Computed properties of Mg2AuZn3 (R-3m)

The starting structure is a guess, made by putting other elements into another crystal's structure, and relaxing or resizing it with learned potentials.

The geometry is from r2SCAN (our DFT code, 500 eV cutoff) under symmetry constraints. Values from PBEsol (our DFT code) follow a separate relaxation.

Computing times, on virtual CPUs of a shared AMD EPYC server
Method | k-points | One run
r2SCAN (our DFT code) | 9×9×9 | 50 s on 1 CPU
PBEsol (our DFT code) | 9×9×9 | 33 s on 1 CPU
r2SCAN-L (VASP) | 9×9×9 | not given
LAK (VASP) | 9×9×9 | not given
HSE06 (our DFT code) | 7×7×7 | 48 s on 4 CPUs
One run is the wall time to compute the 6-atom cell from scratch, at fixed geometry with those k-points, plus any analysis of its bands, orbitals and charges, which differs between methods.

The plasma energy is the unscreened one, from the bands' slopes on the Fermi surface, which was sampled on a fine grid of its own, and not on the k-mesh. It is not the plasmon's energy, which is shifted by transitions between bands. Among metals that have been measured, Drude fits to optical data mostly come within 10% of such values for simple and noble metals. They are up to about 40% lower for transition metals and their compounds, and lower still for strongly correlated ones. The mean over directions is a root mean square. Spin-orbit coupling can matter with Au: in tests on metals with 5d elements, it lowered the plasma energy by 5% typically and 17% at most. The resistivity is only the part that phonons cause in a perfect, ordered crystal, by the Boltzmann equation with harmonic phonons and no thermal expansion. In tests, half of 74 compounds measured 1.1 to 2 times r2SCAN's value, or 1.2 to 2.1 times PBEsol's, in part from their defects. A quarter measured more, carbides often several times as much, and a few about a third less than was computed. Spin-orbit coupling is left out, and can matter with Au: in tests with Ta, W, Re, Ir and Pt, leaving it out put the resistivity 4 to 36% low. The mean over directions is the inverse of the mean conductivity, and is near a polycrystal's value.

Formation energy (eV/atom): r2SCAN gives −0.290, PBEsol gives −0.283
Volume per atom (Å³): r2SCAN gives 16.53, PBEsol gives 16.36
Resistivity from phonons at 300 K (mean over directions), in μΩ cm: r2SCAN gives 9.5, PBEsol gives 9.5
Drude plasma energy (mean over directions), in eV: r2SCAN gives 6.42, PBEsol gives 6.38

It has no band gap in r2SCAN. It has none in HSE06 either.

At 0 K, r2SCAN finds no imaginary vibration in a supercell of 48 atoms.

data_Mg2AuZn3
_symmetry_space_group_name_H-M 'R-3m'
_symmetry_Int_Tables_number 166
_cell_length_a 5.126
_cell_length_b 5.126
_cell_length_c 13.077
_cell_angle_alpha 90
_cell_angle_beta 90
_cell_angle_gamma 120
loop_
_atom_site_label
_atom_site_fract_x
_atom_site_fract_y
_atom_site_fract_z
Mg1 0 0 0.3742
Zn1 0 0.5 0.5
Au1 0 0 0